Relaxed crystal structures

NaLiMnS2 (P3m1), relaxed in r2SCAN:
{"group": "P3m1", "cell": {"a": 4.018, "c": 6.764}, "sites": [["Na", "1a", 0, 0, 0], ["S", "1b", "1/3", "2/3", 0.2442], ["S", "1c", "2/3", "1/3", 0.711], ["Mn", "1b", "1/3", "2/3", 0.5957], ["Li", "1c", "2/3", "1/3", 0.325]]}

Mn2Hg15S3 (P-6m2), relaxed in PBEsol:
{"group": "P-6m2", "cell": {"a": 3.134, "c": 52.354}, "sites": [["S", "1c", "1/3", "2/3", 0], ["Mn", "2g", 0, 0, 0.0282], ["S", "2i", "2/3", "1/3", 0.0531], ["Hg", "2i", "2/3", "1/3", 0.1087], ["Hg", "2i", "2/3", "1/3", 0.1651], ["Hg", "2i", "2/3", "1/3", 0.2211], ["Hg", "2i", "2/3", "1/3", 0.277], ["Hg", "2i", "2/3", "1/3", 0.3326], ["Hg", "2i", "2/3", "1/3", 0.3882], ["Hg", "2i", "2/3", "1/3", 0.4439], ["Hg", "1f", "2/3", "1/3", 0.5]]}
